Relaxed point defects in SnSeS3Sr3 (R3m)

Each is one defect in a periodic cell, named by the atoms that it adds and removes. Nearby atoms may have rearranged, and its site needn't be the most stable one. Unless it was free, the lattice is the bulk crystal's, which may come from another functional.

Sr in place of one Se atom (S18Se5Sn6Sr19, charge -2), relaxed in r2SCAN:
48
Lattice="0 10.0033 3.5036 8.6631 -5.0016 3.5036 4.3315 7.5024 -10.5108" pbc="T T T"
Sn 4.38 7.528 -10.201
S 6.177 8.561 -8.629
Sr 6.734 6.036 -7.016
Sr 4.256 10.286 -6.998
Sr 6.521 13.789 -6.977
Sn 8.736 10.033 -6.759
Sr 4.427 7.504 -5.583
S 11.038 3.648 -5.385
S 8.736 7.771 -5.436
S 6.763 11.18 -5.44
S 4.344 15.258 -5.378
S 6.238 3.58 -5.344
S 10.629 11.141 -5.337
Sr 10.687 1.176 -3.552
Sr 6.553 8.783 -3.493
Sr 10.773 8.786 -3.457
Sr 8.659 12.449 -3.457
Sr 6.447 1.228 -3.449
Sr 4.286 4.882 -3.388
Sn 8.603 5.054 -3.249
Sn 4.358 12.428 -3.234
S 8.585 2.784 -1.922
S 10.537 6.134 -1.863
S 2.372 13.561 -1.916
S 1.947 6.114 -1.791
S 6.68 6.126 -1.802
S 4.318 10.245 -1.799
Se 8.586 9.973 -1.686
Se 4.291 2.45 -1.607
Sr 6.515 3.762 0.014
Sr 8.616 7.484 0.043
Sr 2.189 11.263 0.013
Sr 4.31 -0.026 0.083
Sr 2.138 3.737 0.087
Sr 10.718 3.781 0.074
Sn 8.772 0.036 0.245
Sn 4.389 7.546 0.24
S 8.695 -2.224 1.615
S 6.752 1.115 1.589
S 4.331 5.281 1.607
S 2.396 8.643 1.633
S 6.259 8.625 1.698
Se 8.631 5.008 1.847
Sr 6.55 -1.241 3.522
Sr 8.65 2.523 3.538
Sr 6.503 6.234 3.533
Se 8.663 0.108 5.278
Se 4.435 7.446 5.264

Sr in place of one Se atom (S18Se5Sn6Sr19, charge -4), loosely relaxed in r2SCAN:
48
Lattice="0 10.0033 3.5036 8.6631 -5.0016 3.5036 4.3315 7.5024 -10.5108" pbc="T T T"
Sn 4.365 7.492 -10.302
S 6.203 8.578 -8.545
Sr 6.699 5.966 -7.021
Sr 10.838 6.258 -6.997
Sr 4.179 10.3 -6.961
Sn 8.607 10.002 -6.802
Sr 4.644 7.596 -5.55
S 11.066 3.642 -5.44
S 8.654 7.751 -5.417
S 6.709 11.177 -5.375
S 4.341 15.247 -5.434
S 10.645 11.163 -5.311
S 6.344 3.622 -5.244
Sr 10.792 1.226 -3.501
Sr 10.78 8.805 -3.46
Sr 6.454 1.243 -3.422
Sr 4.274 4.95 -3.386
Sr 6.562 8.808 -3.39
Sr 8.686 12.461 -3.444
Sn 8.653 4.96 -3.29
Sn 4.298 12.5 -3.282
S 8.582 2.725 -1.879
S 6.739 6.106 -1.854
S 2.331 13.591 -1.855
S 1.93 6.107 -1.754
S 10.621 6.238 -1.756
S 4.317 10.293 -1.841
Se 4.271 2.462 -1.627
Se 8.633 10.012 -1.638
Sr 10.797 3.737 0.045
Sr 6.508 3.75 -0.006
Sr 2.172 11.256 0.01
Sr 4.305 -0.031 0.06
Sr 2.112 3.702 0.094
Sn 4.375 7.496 0.15
Sr 8.637 7.505 0.067
Sn 8.677 0.009 0.207
S 8.651 -2.246 1.601
S 6.688 1.13 1.616
S 4.313 5.249 1.565
S 2.414 8.62 1.583
S 6.289 8.64 1.716
Se 8.651 4.984 1.801
Sr 8.631 2.521 3.544
Sr 6.509 6.21 3.523
Sr 2.181 6.254 3.493
Se 4.411 7.433 5.232
Se 8.636 0.087 5.256

Sr in place of one Se atom (S18Se5Sn6Sr19, charge +3, atomic moments summing to 0.2 μB), loosely relaxed in r2SCAN:
48
Lattice="0 10.0033 3.5036 8.6631 -5.0016 3.5036 4.3315 7.5024 -10.5108" pbc="T T T"
S 6.388 8.635 -8.775
Se 8.791 5.063 -8.656
Se 4.432 12.566 -8.617
Sr 6.653 6.286 -6.98
Sr 4.458 10.093 -6.959
Sr 10.889 6.32 -6.832
Sn 8.812 10.1 -6.686
S 6.172 3.72 -5.487
S 4.531 15.362 -5.478
S 11.258 3.688 -5.443
S 8.707 7.839 -5.319
S 6.772 11.186 -5.316
S 10.64 11.197 -5.232
Sr 11.191 1.412 -3.74
Sn 8.808 5.012 -3.508
Sr 6.606 8.83 -3.477
Sn 4.428 12.596 -3.52
Sr 4.291 5.002 -3.435
Sr 2.143 8.719 -3.438
Sr 10.912 8.785 -3.406
Sr 8.722 12.576 -3.412
S 6.779 6.054 -2.159
S 4.299 10.338 -2.147
Sr 8.705 0.017 -1.977
S 8.782 2.801 -2.023
S 10.647 5.982 -1.983
S 2.488 13.709 -1.997
Se 4.376 2.538 -1.698
Se 8.719 10.035 -1.573
S 2.169 6.275 -1.474
Sr 8.64 7.181 -0.267
Sr 6.214 11.393 -0.271
Sr 6.582 3.748 0.013
Sr 2.203 11.327 0.011
Sr 4.43 0.032 0.072
Sn 0.249 0.132 0.179
Sn 4.398 7.514 0.183
Sr 2.334 3.75 0.256
Sn 8.85 0.188 0.989
S 4.512 5.338 1.617
S 2.577 8.719 1.613
S 6.355 8.651 1.581
Se 8.719 5.012 1.813
S 8.793 -2.179 1.853
S 6.76 1.275 1.921
Sr 2.348 6.315 3.533
Sr 6.576 6.292 3.596
Sr 8.731 2.672 3.812

Sn in place of one S atom (S17Se6Sn7Sr18, charge -2), relaxed in r2SCAN:
48
Lattice="0 10.0033 3.5036 8.6631 -5.0016 3.5036 4.3315 7.5024 -10.5108" pbc="T T T"
Sn 4.351 7.523 -10.259
S 6.249 8.602 -8.817
Se 4.336 12.467 -8.64
Sr 6.525 13.685 -6.952
Sr 6.5 6.237 -6.924
Sr 10.831 6.187 -6.921
Sr 4.354 9.985 -6.906
S 6.272 3.604 -5.339
S 11.042 3.584 -5.332
S 8.677 7.71 -5.278
S 4.361 15.222 -5.343
Se 4.313 7.49 -5.17
S 10.691 11.151 -5.232
S 6.458 11.278 -5.152
Se 8.623 14.946 -5.173
Sr 4.266 4.977 -3.476
Sr 6.495 8.818 -3.489
Sr 8.61 12.457 -3.451
Sr 6.464 1.227 -3.411
Sr 10.844 1.222 -3.449
Sr 10.828 8.736 -3.416
Sn 4.436 12.514 -3.353
Sn 8.771 5.042 -3.323
S 6.765 6.19 -1.989
S 8.688 2.787 -1.936
S 4.326 10.271 -1.896
S 2.347 13.669 -1.871
S 10.609 6.093 -1.819
Se 4.283 2.509 -1.732
S 2.057 6.111 -1.737
Se 8.648 9.999 -1.66
Sr 6.508 3.912 -0.105
Sr 4.149 -0.085 -0.039
Sr 2.168 11.328 -0.023
Sr 2.176 3.711 0.1
Sr 10.778 3.691 0.089
Sr 8.658 7.522 0.069
Sn 4.386 7.503 0.164
Sn 8.669 0.015 0.471
S 2.386 8.602 1.535
S 4.35 5.291 1.593
S 6.248 8.593 1.626
Sn 6.458 1.273 1.678
S 8.7 -2.402 1.755
Se 8.659 5.047 1.817
Sn 4.697 2.352 3.628
Sr 8.658 2.525 3.624
Sr 6.474 6.238 3.572

Sn in place of one S atom (S17Se6Sn7Sr18, charge -1, atomic moments summing to 0.5 μB), relaxed in r2SCAN:
48
Lattice="0 10.0033 3.5036 8.6631 -5.0016 3.5036 4.3315 7.5024 -10.5108" pbc="T T T"
Sn 4.365 7.516 -10.25
S 6.254 8.61 -8.819
Se 8.642 4.974 -8.666
Se 4.334 12.462 -8.628
Sr 6.544 13.673 -6.954
Sr 10.844 6.132 -6.854
Sr 6.488 6.238 -6.929
Sr 4.36 9.983 -6.892
Sn 8.956 9.907 -6.804
S 4.367 15.262 -5.381
S 6.273 3.6 -5.34
S 11.06 3.568 -5.33
S 8.684 7.741 -5.325
Se 4.315 7.486 -5.168
S 10.672 11.131 -5.227
S 6.503 11.257 -5.169
Sr 4.275 4.969 -3.489
Sr 6.493 8.81 -3.478
Sr 6.459 1.222 -3.411
Sr 10.839 1.216 -3.439
Sr 2.133 8.715 -3.413
Sr 10.835 8.728 -3.391
Sr 8.608 12.459 -3.431
Sn 8.763 5.036 -3.29
Sn 4.448 12.501 -3.344
S 6.759 6.173 -1.977
S 8.677 2.788 -1.911
S 4.326 10.285 -1.904
S 2.346 13.654 -1.873
S 2.06 6.131 -1.759
S 10.603 6.092 -1.809
Se 4.264 2.501 -1.729
Se 8.646 9.985 -1.649
Sr 4.098 -0.092 -0.071
Sr 6.483 3.911 -0.128
Sr 2.145 11.32 -0.033
Sr 2.149 3.722 0.079
Sr 8.653 7.502 0.086
Sn 4.414 7.497 0.181
Sn 8.791 0.101 0.329
S 2.396 8.58 1.514
S 8.659 -2.242 1.65
S 4.356 5.269 1.586
Sn 6.451 1.205 1.701
S 6.253 8.594 1.655
Se 8.618 4.979 1.826
Sr 6.471 6.247 3.576
Sr 8.679 2.514 3.677
